Relaxed structures from a DFT study of Ti substituting for W at the (211) twin boundary in C11b WSi2

They can include metastable forms and reference structures, such as a clean host or a free molecule. Learned potentials proposed many of the starting structures, and made any amorphous part.

A periodic cell (Si108TiW53), relaxed in r2SCAN with the first 27 atoms held:
162
Lattice="9.3358 3.9674 0 -2.8725 7.9348 0 0 0 25.8618" pbc="T T T"
W 0.801 2.884 0
Si 3.208 4.11 0
Si 0.976 5.38 0
Si 8.158 5.38 0
W 2.955 6.852 0
Si -1.82 8.077 0
Si 5.362 8.077 0
Si 3.13 9.347 0
W 5.109 10.819 0
Si 2.856 1.69 1.214
Si 5.011 5.657 1.214
Si 7.165 9.625 1.214
W 5.042 3.079 1.57
W 0.015 7.047 1.57
W 7.197 7.046 1.57
Si 0.013 4.447 1.991
Si 7.195 4.447 1.991
Si 2.168 8.414 1.991
Si 0.013 4.447 23.871
Si 7.195 4.447 23.871
Si 2.168 8.414 23.871
W 5.042 3.079 24.292
W 0.015 7.047 24.292
W 7.197 7.046 24.292
Si 2.856 1.69 24.648
Si 5.011 5.657 24.648
Si 7.165 9.625 24.648
Si 0.036 1.905 2.445
Si 2.19 5.872 2.446
Si 4.345 9.84 2.445
W 2.145 3.313 2.954
W 4.299 7.28 2.954
W 6.453 11.248 2.954
Si 4.287 4.709 3.424
Si -0.74 8.677 3.424
Si 6.441 8.677 3.424
Si 4.316 2.174 3.862
Si -0.71 6.141 3.862
Si 6.471 6.141 3.862
W -0.717 3.568 4.337
W 6.465 3.568 4.337
W 1.438 7.536 4.338
Si 1.433 4.984 4.839
Si 8.614 4.984 4.839
Si 3.587 8.951 4.839
Si 1.446 2.441 5.266
Si 3.6 6.408 5.267
Si 5.755 10.375 5.267
W 3.596 3.836 5.763
W -1.432 7.803 5.761
W 5.75 7.803 5.763
Si -1.437 5.235 6.234
Si 5.743 5.235 6.234
Si 0.716 9.203 6.234
Si 5.75 2.698 6.697
Si 0.723 6.665 6.698
Si 7.905 6.665 6.697
W 0.718 4.097 7.154
W 7.897 4.096 7.153
W 2.873 8.064 7.156
Si 0.715 1.527 7.656
Si 2.868 5.494 7.66
Si 5.022 9.461 7.661
Si 2.88 2.947 8.095
Si -2.144 6.915 8.091
Si 5.035 6.916 8.09
W 5.029 4.364 8.582
W 0.005 8.33 8.578
W 7.182 8.331 8.581
Si -0.007 5.762 9.074
Si 7.178 5.76 9.069
Si 2.151 9.726 9.066
Si 0.024 3.223 9.503
Si 7.208 3.222 9.506
Si 2.179 7.191 9.506
W 0.009 0.652 9.941
W 2.172 4.622 9.962
W 4.324 8.587 9.967
Si 2.11 2.055 10.493
Si 4.28 6.026 10.484
Si 6.437 9.994 10.486
Si 4.302 3.488 10.948
Si 6.467 7.449 10.947
Si -0.732 7.463 10.962
W 1.43 8.823 11.348
W -0.722 4.843 11.357
W 6.45 4.851 11.357
Si -0.679 2.266 11.718
Si 1.457 6.239 11.71
Si 3.621 10.211 11.715
Ti 1.346 1.067 12.931
Si 3.303 2.543 12.932
Si 1.102 3.782 12.93
Si 8.312 3.829 12.929
W 3.509 5.056 12.931
Si -1.7 6.532 12.932
Si 5.487 6.514 12.932
Si 3.254 7.797 12.93
W 5.66 9.006 12.931
Si -0.678 2.264 14.145
Si 3.622 10.209 14.148
Si 1.457 6.238 14.152
W -0.722 4.841 14.505
W 6.451 4.849 14.505
W 1.43 8.821 14.514
Si 4.303 3.487 14.914
Si 6.467 7.447 14.916
Si -0.732 7.462 14.9
Si 2.109 2.054 15.369
Si 4.28 6.025 15.379
Si 6.436 9.993 15.377
W 0.009 0.651 15.922
W 2.171 4.62 15.901
W 4.324 8.585 15.896
Si 0.024 3.222 16.36
Si 7.208 3.22 16.357
Si 2.179 7.19 16.357
Si -0.007 5.76 16.788
Si 7.178 5.758 16.793
Si 2.151 9.725 16.796
W 5.029 4.362 17.279
W 0.005 8.328 17.284
W 7.182 8.33 17.281
Si 2.88 2.945 17.767
Si -2.144 6.913 17.771
Si 5.035 6.915 17.772
Si 0.716 1.526 18.207
Si 2.867 5.492 18.202
Si 5.023 9.459 18.201
W 0.718 4.096 18.709
W 7.897 4.095 18.71
W 2.873 8.062 18.707
Si 5.75 2.697 19.166
Si 0.723 6.664 19.164
Si 7.905 6.664 19.165
Si -1.437 5.234 19.629
Si 5.744 5.234 19.628
Si 0.716 9.201 19.628
W 3.596 3.835 20.099
W -1.432 7.802 20.101
W 5.75 7.802 20.099
Si 1.446 2.44 20.596
Si 3.6 6.407 20.595
Si 5.755 10.374 20.595
Si 1.433 4.984 21.023
Si 8.614 4.984 21.023
Si 3.587 8.951 21.023
W -0.716 3.568 21.525
W 6.465 3.568 21.525
W 1.438 7.535 21.524
Si 4.316 2.173 22
Si -0.71 6.141 22
Si 6.471 6.14 22
Si 4.287 4.709 22.438
Si -0.74 8.677 22.438
Si 6.441 8.676 22.438
W 2.145 3.313 22.907
W 4.299 7.28 22.907
W 6.453 11.247 22.907
Si 0.037 1.905 23.416
Si 2.191 5.872 23.416
Si 4.345 9.839 23.417

A periodic cell (Si108TiW53), relaxed in r2SCAN with the first 27 atoms held:
162
Lattice="9.3358 3.9674 0 -2.8725 7.9348 0 0 0 25.8618" pbc="T T T"
W 0.801 2.884 0
Si 3.208 4.11 0
Si 0.976 5.38 0
Si 8.158 5.38 0
W 2.955 6.852 0
Si -1.82 8.077 0
Si 5.362 8.077 0
Si 3.13 9.347 0
W 5.109 10.819 0
Si 2.856 1.69 1.214
Si 5.011 5.657 1.214
Si 7.165 9.625 1.214
W 5.042 3.079 1.57
W 0.015 7.047 1.57
W 7.197 7.046 1.57
Si 0.013 4.447 1.991
Si 7.195 4.447 1.991
Si 2.168 8.414 1.991
Si 0.013 4.447 23.871
Si 7.195 4.447 23.871
Si 2.168 8.414 23.871
W 5.042 3.079 24.292
W 0.015 7.047 24.292
W 7.197 7.046 24.292
Si 2.856 1.69 24.648
Si 5.011 5.657 24.648
Si 7.165 9.625 24.648
Si 0.034 1.904 2.449
Si 2.188 5.872 2.448
Si 4.341 9.838 2.449
W 2.139 3.311 2.955
W 4.295 7.279 2.956
W 6.449 11.246 2.957
Si 4.282 4.708 3.426
Si -0.744 8.675 3.425
Si 6.436 8.675 3.425
Si 4.311 2.171 3.861
Si -0.716 6.14 3.863
Si 6.464 6.139 3.863
W -0.722 3.567 4.345
W 6.46 3.567 4.34
W 1.43 7.535 4.339
Si 1.429 4.983 4.839
Si 8.605 4.981 4.842
Si 3.578 8.949 4.843
Si 1.44 2.437 5.268
Si 3.59 6.404 5.274
Si 5.745 10.372 5.269
W 3.588 3.833 5.762
W -1.443 7.801 5.766
W 5.741 7.8 5.765
Si -1.449 5.232 6.235
Si 5.732 5.231 6.232
Si 0.704 9.205 6.245
Si 5.735 2.691 6.7
Si 0.711 6.662 6.695
Si 7.891 6.659 6.7
W 0.708 4.093 7.158
W 7.881 4.092 7.164
W 2.862 8.063 7.159
Si 0.701 1.52 7.663
Si 2.855 5.49 7.659
Si 5.009 9.455 7.662
Si 2.86 2.961 8.112
Si -2.151 6.908 8.094
Si 5.025 6.91 8.095
W 5.009 4.358 8.592
W -0.012 8.323 8.585
W 7.166 8.326 8.58
Si -0.003 5.747 9.068
Si 7.168 5.755 9.071
Si 2.137 9.707 9.076
Si 0.021 3.223 9.504
Si 7.198 3.213 9.511
Si 2.169 7.145 9.521
W -0.005 0.638 9.973
Ti 2.139 4.596 10.027
W 4.314 8.583 9.975
Si 2.114 2.055 10.469
Si 4.252 6.012 10.493
Si 6.415 9.989 10.477
Si 4.286 3.48 10.945
Si 6.434 7.444 10.928
Si -0.74 7.455 10.94
W -0.762 4.847 11.351
W 6.45 4.845 11.364
W 1.416 8.816 11.376
Si -0.714 2.274 11.701
Si 1.443 6.245 11.719
Si 3.594 10.205 11.715
W 1.356 1.079 12.933
Si 3.333 2.557 12.937
Si 1.112 3.834 12.864
Si 8.293 3.819 12.903
Si -1.688 6.521 12.933
Si 5.498 6.52 12.926
Si 3.264 7.789 12.925
W 5.668 9.014 12.931
W 3.526 5.056 12.951
Si -0.672 2.276 14.139
Si 1.474 6.253 14.14
Si 3.627 10.211 14.142
W -0.709 4.853 14.489
W 6.473 4.856 14.499
W 1.439 8.828 14.513
Si 4.314 3.49 14.919
Si -0.713 7.457 14.916
Si 6.469 7.456 14.914
Si 2.138 2.064 15.376
Si 4.287 6.03 15.367
Si 6.444 9.996 15.371
W 0.029 0.655 15.892
W 2.181 4.626 15.897
W 4.337 8.591 15.892
Si 0.042 3.227 16.349
Si 7.221 3.227 16.351
Si 2.193 7.194 16.355
Si 0.009 5.762 16.789
Si 7.191 5.762 16.789
Si 2.164 9.731 16.795
W 5.044 4.368 17.273
W 0.013 8.334 17.275
W 7.198 8.335 17.268
Si 2.891 2.953 17.769
Si -2.135 6.919 17.768
Si 5.046 6.919 17.767
Si 0.723 1.529 18.197
Si 2.878 5.496 18.198
Si 5.033 9.463 18.198
W 0.725 4.099 18.701
W 7.908 4.099 18.7
W 2.882 8.066 18.702
Si 5.759 2.701 19.163
Si 0.732 6.668 19.163
Si 7.914 6.668 19.162
Si -1.43 5.237 19.625
Si 5.752 5.237 19.626
Si 0.725 9.204 19.627
W 3.603 3.838 20.095
W -1.424 7.805 20.094
W 5.758 7.806 20.093
Si 1.452 2.442 20.593
Si 3.606 6.409 20.593
Si 5.761 10.377 20.593
Si 1.438 4.985 21.02
Si 8.619 4.985 21.021
Si 3.593 8.953 21.021
W -0.712 3.57 21.521
W 6.47 3.57 21.521
W 1.442 7.537 21.521
Si 4.32 2.175 21.999
Si -0.707 6.142 21.999
Si 6.475 6.142 21.999
Si 4.29 4.71 22.437
Si -0.737 8.678 22.437
Si 6.445 8.678 22.437
W 2.147 3.314 22.904
W 4.302 7.281 22.904
W 6.456 11.248 22.904
Si 0.038 1.906 23.416
Si 2.193 5.873 23.416
Si 4.347 9.841 23.416

A periodic cell (Si108TiW53), relaxed in r2SCAN with the first 27 atoms held:
162
Lattice="9.3358 3.9674 0 -2.8725 7.9348 0 0 0 25.8618" pbc="T T T"
W 0.801 2.884 0
Si 3.208 4.11 0
Si 0.976 5.38 0
Si 8.158 5.38 0
W 2.955 6.852 0
Si -1.82 8.077 0
Si 5.362 8.077 0
Si 3.13 9.347 0
W 5.109 10.819 0
Si 2.856 1.69 1.214
Si 5.011 5.657 1.214
Si 7.165 9.625 1.214
W 5.042 3.079 1.57
W 0.015 7.047 1.57
W 7.197 7.046 1.57
Si 0.013 4.447 1.991
Si 7.195 4.447 1.991
Si 2.168 8.414 1.991
Si 0.013 4.447 23.871
Si 7.195 4.447 23.871
Si 2.168 8.414 23.871
W 5.042 3.079 24.292
W 0.015 7.047 24.292
W 7.197 7.046 24.292
Si 2.856 1.69 24.648
Si 5.011 5.657 24.648
Si 7.165 9.625 24.648
Si 0.041 1.906 2.446
Si 2.195 5.874 2.447
Si 4.349 9.841 2.447
W 2.151 3.315 2.956
W 4.304 7.282 2.955
W 6.461 11.25 2.957
Si 4.294 4.711 3.426
Si -0.732 8.679 3.427
Si 6.448 8.678 3.425
Si 4.325 2.176 3.865
Si -0.701 6.144 3.864
Si 6.479 6.143 3.863
W -0.706 3.571 4.34
W 6.474 3.571 4.339
W 1.447 7.538 4.34
Si 1.445 4.987 4.843
Si 8.626 4.987 4.84
Si 3.598 8.955 4.844
Si 1.46 2.444 5.27
Si 3.613 6.41 5.269
Si 5.768 10.379 5.268
W 3.609 3.84 5.767
W -1.412 7.809 5.773
W 5.766 7.807 5.764
Si -1.421 5.239 6.235
Si 5.758 5.239 6.237
Si 0.737 9.206 6.237
Si 5.766 2.7 6.706
Si 0.746 6.668 6.704
Si 7.922 6.669 6.697
W 0.735 4.1 7.161
W 7.918 4.102 7.153
W 2.89 8.067 7.159
Si 0.736 1.53 7.666
Si 2.885 5.502 7.675
Si 5.044 9.466 7.655
Si 2.903 2.952 8.095
Si -2.125 6.92 8.096
Si 5.053 6.917 8.092
W 5.054 4.371 8.585
W 0.032 8.337 8.6
W 7.205 8.338 8.585
Si 0.024 5.761 9.076
Si 7.202 5.767 9.063
Si 2.176 9.726 9.076
Si 0.058 3.221 9.51
Si 7.237 3.231 9.498
Si 2.206 7.212 9.545
W 0.036 0.657 9.964
W 2.194 4.612 9.968
W 4.355 8.597 9.955
Si 2.156 2.054 10.507
Si 4.3 6.022 10.485
Si 6.458 10.004 10.482
Si 6.481 7.459 10.939
Si 4.326 3.46 10.967
Si -0.693 7.472 10.951
W 6.489 4.863 11.348
W -0.711 4.847 11.356
Ti 1.495 8.805 11.449
Si -0.675 2.277 11.709
Si 1.499 6.239 11.711
Si 3.669 10.23 11.696
W 1.327 1.085 12.943
Si 3.325 2.542 12.93
Si 1.106 3.829 12.946
Si 8.285 3.816 12.944
Si -1.688 6.522 12.914
Si 5.495 6.51 12.899
W 5.681 9.01 12.936
W 3.507 5.044 12.955
Si 3.29 7.742 13.082
Si -0.721 2.268 14.145
Si 1.427 6.246 14.143
Si 3.544 10.197 14.1
W 6.421 4.845 14.495
W -0.753 4.853 14.5
W 1.387 8.814 14.543
Si 4.265 3.479 14.934
Si 6.436 7.443 14.915
Si -0.756 7.452 14.929
Si 2.095 2.056 15.376
Si 4.247 6.018 15.376
Si 6.401 9.989 15.366
W -0.017 0.645 15.892
W 2.139 4.616 15.899
W 4.287 8.576 15.864
Si 7.176 3.211 16.34
Si 0 3.218 16.355
Si 2.149 7.177 16.368
Si 7.151 5.749 16.788
Si -0.031 5.754 16.795
Si 2.122 9.719 16.807
W 5.006 4.356 17.278
W -0.028 8.324 17.289
W 7.154 8.325 17.27
Si 2.855 2.944 17.771
Si -2.172 6.91 17.77
Si 5.01 6.913 17.764
Si 0.689 1.521 18.2
Si 2.847 5.487 18.203
Si 5 9.454 18.197
W 0.694 4.092 18.703
W 7.877 4.089 18.696
W 2.854 8.059 18.701
Si 5.731 2.694 19.166
Si 0.703 6.66 19.168
Si 7.884 6.661 19.163
Si -1.456 5.23 19.627
Si 5.726 5.231 19.627
Si 0.698 9.198 19.631
W 3.579 3.832 20.098
W -1.45 7.799 20.097
W 5.733 7.799 20.093
Si 1.43 2.436 20.594
Si 3.586 6.403 20.596
Si 5.739 10.371 20.592
Si 1.419 4.98 21.022
Si 8.599 4.98 21.019
Si 3.574 8.948 21.023
W -0.729 3.565 21.521
W 6.454 3.566 21.521
W 1.427 7.533 21.521
Si 4.307 2.171 22.001
Si -0.72 6.139 22.001
Si 6.462 6.139 22
Si 4.279 4.707 22.438
Si -0.749 8.674 22.438
Si 6.433 8.674 22.437
W 2.137 3.31 22.905
W 4.292 7.277 22.905
W 6.446 11.245 22.904
Si 0.031 1.903 23.414
Si 2.186 5.871 23.416
Si 4.34 9.838 23.415

A slab (Si108TiW53), relaxed in r2SCAN with the first 27 atoms held:
162
Lattice="9.3358 3.9674 0 -2.8725 7.9348 0 0 0 38.05" pbc="T T F"
Si 0.029 4.459 16.328
Si 7.211 4.459 16.328
Si 2.183 8.426 16.328
W 5.057 3.091 16.752
W 0.03 7.058 16.752
W 7.212 7.058 16.752
Si 2.868 1.698 17.099
Si 5.023 5.665 17.099
Si 7.177 9.633 17.099
W 0.805 2.892 18.322
Si 3.208 4.113 18.301
Si 0.98 5.388 18.327
Si 8.161 5.387 18.327
W 2.959 6.859 18.322
Si -1.819 8.081 18.301
Si 5.363 8.081 18.301
Si 3.134 9.355 18.327
W 5.113 10.826 18.322
Si 2.838 1.694 19.545
Si 4.993 5.662 19.545
Si 7.147 9.629 19.545
W 5.024 3.082 19.888
W -0.003 7.05 19.888
W 7.179 7.05 19.888
Si 0.002 4.45 20.311
Si 7.183 4.449 20.311
Si 2.156 8.417 20.311
Si 1.235 6.332 6.495
Si 8.416 6.332 6.495
Si 3.389 10.3 6.495
W -0.725 4.819 7.057
W 6.456 4.819 7.057
W 1.429 8.787 7.057
Si 4.274 3.494 7.413
Si -0.753 7.461 7.413
Si 6.428 7.462 7.413
Si 2.178 2.005 7.846
Si 4.332 5.973 7.846
Si 6.487 9.94 7.846
W 0.004 0.66 8.361
W 2.158 4.627 8.361
W 4.313 8.595 8.361
Si 0.028 3.202 8.73
Si 7.209 3.202 8.73
Si 2.182 7.17 8.73
Si 0.004 5.776 9.274
Si 7.186 5.776 9.274
Si 2.159 9.743 9.274
W 5.041 4.364 9.784
W 0.014 8.332 9.784
W 7.196 8.332 9.784
Si 2.884 2.96 10.198
Si -2.143 6.927 10.198
Si 5.039 6.927 10.198
Si 0.731 1.537 10.645
Si 2.885 5.504 10.645
Si 5.04 9.472 10.645
W 0.737 4.106 11.155
W 7.918 4.106 11.155
W 2.892 8.074 11.155
Si 5.769 2.704 11.622
Si 0.742 6.672 11.622
Si 7.923 6.672 11.622
Si -1.421 5.253 12.089
Si 5.761 5.253 12.089
Si 0.734 9.22 12.089
W 3.608 3.849 12.567
W -1.419 7.816 12.567
W 5.763 7.816 12.567
Si 1.462 2.45 13.047
Si 3.616 6.418 13.047
Si 5.771 10.385 13.047
Si 1.448 4.995 13.471
Si 8.629 4.995 13.471
Si 3.602 8.962 13.471
W -0.699 3.582 13.981
W 6.483 3.582 13.981
W 1.456 7.549 13.981
Si 4.332 2.186 14.458
Si -0.694 6.153 14.457
Si 6.487 6.153 14.457
Si 4.301 4.723 14.888
Si -0.726 8.69 14.888
Si 6.455 8.69 14.889
W 2.158 3.325 15.371
W 4.313 7.293 15.372
W 6.467 11.26 15.372
Si 0.05 1.916 15.87
Si 2.204 5.884 15.87
Si 4.358 9.851 15.87
Si 0.024 1.911 20.77
Si 2.177 5.878 20.77
Si 4.332 9.845 20.769
W 2.13 3.318 21.281
W 4.285 7.285 21.28
W 6.439 11.252 21.28
Si 6.426 8.681 21.75
Si 4.272 4.713 21.751
Si -0.756 8.681 21.751
Si 4.303 2.177 22.185
Si -0.724 6.145 22.185
Si 6.458 6.145 22.183
W -0.731 3.573 22.658
W 6.451 3.573 22.658
W 1.423 7.541 22.659
Si 1.416 4.991 23.169
Si 8.599 4.991 23.167
Si 3.571 8.958 23.166
Si 1.432 2.447 23.591
Si 3.587 6.413 23.588
Si 5.743 10.381 23.589
W 3.581 3.843 24.088
W -1.447 7.811 24.088
W 5.738 7.812 24.086
Si -1.449 5.243 24.561
Si 5.733 5.242 24.557
Si 0.702 9.209 24.565
Si 5.733 2.702 25.024
Si 0.704 6.671 25.032
Si 7.89 6.67 25.026
W 0.702 4.105 25.483
W 7.888 4.104 25.484
W 2.858 8.071 25.478
Si 0.713 1.541 25.966
Si 2.862 5.506 25.958
Si 5.018 9.473 25.959
Si 2.859 2.954 26.442
Si -2.157 6.924 26.435
Si 5.017 6.926 26.427
W 5.016 4.362 26.891
W -0.008 8.327 26.9
W 7.171 8.328 26.9
Si -0.023 5.764 27.426
Si 7.164 5.761 27.4
Si 2.133 9.724 27.4
Si -0.019 3.21 27.863
Si 7.16 3.213 27.85
Si 2.131 7.181 27.854
W -0.011 0.653 28.279
W 2.136 4.617 28.274
W 4.286 8.586 28.266
Si 2.117 2.047 28.818
Si 4.284 6.041 28.768
Si 6.445 9.996 28.777
Si 4.314 3.461 29.285
Si 6.461 7.424 29.315
Si -0.73 7.446 29.381
W -0.737 4.876 29.707
W 6.423 4.879 29.677
W 1.409 8.85 29.686
Si -0.762 2.228 30.222
Si 1.443 6.236 30.23
Si 3.586 10.204 30.212
Si 8.556 3.745 30.607
Si 1.434 3.754 30.612
Si 3.534 7.729 30.657
W 3.593 5.09 30.976
W 5.716 9.058 30.983
Ti 1.399 1.12 31.212
Si 3.495 2.64 31.492
Si -1.568 6.518 31.561
Si 5.53 6.614 31.563

A slab (Si108TiW53), relaxed in r2SCAN with the first 27 atoms held:
162
Lattice="9.3358 3.9674 0 -2.8725 7.9348 0 0 0 38.05" pbc="T T F"
Si 0.029 4.459 16.328
Si 7.211 4.459 16.328
Si 2.183 8.426 16.328
W 5.057 3.091 16.752
W 0.03 7.058 16.752
W 7.212 7.058 16.752
Si 2.868 1.698 17.099
Si 5.023 5.665 17.099
Si 7.177 9.633 17.099
W 0.805 2.892 18.322
Si 3.208 4.113 18.301
Si 0.98 5.388 18.327
Si 8.161 5.387 18.327
W 2.959 6.859 18.322
Si -1.819 8.081 18.301
Si 5.363 8.081 18.301
Si 3.134 9.355 18.327
W 5.113 10.826 18.322
Si 2.838 1.694 19.545
Si 4.993 5.662 19.545
Si 7.147 9.629 19.545
W 5.024 3.082 19.888
W -0.003 7.05 19.888
W 7.179 7.05 19.888
Si 0.002 4.45 20.311
Si 7.183 4.449 20.311
Si 2.156 8.417 20.311
Si 1.235 6.332 6.495
Si 8.416 6.332 6.495
Si 3.39 10.3 6.495
W -0.725 4.819 7.057
W 6.456 4.819 7.057
W 1.429 8.787 7.057
Si 4.274 3.494 7.413
Si -0.753 7.462 7.413
Si 6.428 7.462 7.413
Si 2.178 2.005 7.846
Si 4.332 5.973 7.846
Si 6.487 9.94 7.846
W 0.004 0.66 8.361
W 2.158 4.627 8.361
W 4.313 8.595 8.361
Si 0.028 3.203 8.73
Si 7.209 3.203 8.73
Si 2.182 7.17 8.73
Si 0.005 5.776 9.274
Si 7.186 5.776 9.274
Si 2.159 9.743 9.274
W 5.041 4.364 9.784
W 0.014 8.332 9.784
W 7.196 8.332 9.784
Si 2.884 2.96 10.198
Si -2.143 6.927 10.198
Si 5.039 6.927 10.198
Si 0.731 1.537 10.644
Si 2.886 5.504 10.644
Si 5.04 9.472 10.644
W 0.737 4.106 11.154
W 7.919 4.106 11.154
W 2.892 8.074 11.154
Si 5.769 2.704 11.621
Si 0.742 6.672 11.621
Si 7.923 6.672 11.621
Si -1.421 5.253 12.089
Si 5.761 5.253 12.089
Si 0.734 9.22 12.089
W 3.608 3.849 12.567
W -1.418 7.816 12.567
W 5.763 7.816 12.567
Si 1.462 2.45 13.047
Si 3.616 6.418 13.047
Si 5.771 10.385 13.047
Si 1.448 4.995 13.471
Si 8.629 4.995 13.471
Si 3.602 8.962 13.471
W -0.699 3.582 13.981
W 6.483 3.582 13.981
W 1.456 7.549 13.981
Si 4.332 2.186 14.457
Si -0.694 6.153 14.457
Si 6.487 6.153 14.457
Si 4.301 4.723 14.888
Si -0.726 8.69 14.888
Si 6.455 8.69 14.888
W 2.158 3.326 15.371
W 4.313 7.293 15.372
W 6.467 11.26 15.372
Si 0.05 1.916 15.87
Si 2.204 5.884 15.87
Si 4.358 9.851 15.87
Si 0.023 1.909 20.769
Si 2.178 5.878 20.77
Si 4.331 9.844 20.771
W 2.131 3.317 21.28
W 4.284 7.284 21.281
W 6.438 11.251 21.281
Si 4.272 4.712 21.751
Si -0.756 8.679 21.75
Si 6.424 8.68 21.751
Si 4.303 2.176 22.184
Si -0.724 6.143 22.184
Si 6.456 6.143 22.185
W -0.731 3.571 22.657
W 6.448 3.571 22.658
W 1.422 7.538 22.656
Si 1.416 4.989 23.165
Si 8.597 4.988 23.167
Si 3.569 8.956 23.17
Si 1.432 2.443 23.587
Si 3.585 6.412 23.59
Si 5.74 10.379 23.59
W 3.58 3.843 24.09
W -1.444 7.809 24.089
W 5.735 7.808 24.088
Si -1.453 5.238 24.557
Si 5.729 5.238 24.563
Si 0.707 9.207 24.558
Si 5.729 2.699 25.038
Si 0.708 6.665 25.024
Si 7.884 6.665 25.025
W 0.704 4.099 25.48
W 7.881 4.1 25.479
W 2.857 8.067 25.482
Si 0.709 1.536 25.959
Si 2.859 5.508 25.969
Si 5.009 9.47 25.961
Si 2.864 2.95 26.432
Si -2.167 6.916 26.429
Si 5.011 6.92 26.44
W 5.011 4.355 26.907
W -0.005 8.321 26.899
W 7.162 8.321 26.894
Si -0.018 5.749 27.398
Si 7.162 5.752 27.402
Si 2.123 9.718 27.42
Si -0.013 3.201 27.851
Si 7.161 3.21 27.87
Si 2.118 7.196 27.885
W -0.012 0.645 28.259
W 2.145 4.611 28.274
W 4.268 8.583 28.289
Si 2.163 2.053 28.779
Si 4.292 6.022 28.786
Si 6.446 9.992 28.778
Si -0.734 7.412 29.285
Si 6.484 7.414 29.314
Si 4.318 3.44 29.353
W -0.737 4.874 29.67
W 6.452 4.885 29.69
Ti 1.373 8.845 29.888
Si -0.714 2.253 30.203
Si 1.447 6.196 30.191
Si 3.627 10.184 30.266
Si 8.577 3.737 30.638
Si 1.358 3.76 30.644
Si 3.598 7.709 30.656
W 1.434 1.118 30.982
W 3.587 5.078 31.014
W 5.775 9.031 30.996
Si -1.627 6.61 31.555
Si 5.576 6.575 31.562
Si 3.232 2.731 31.751
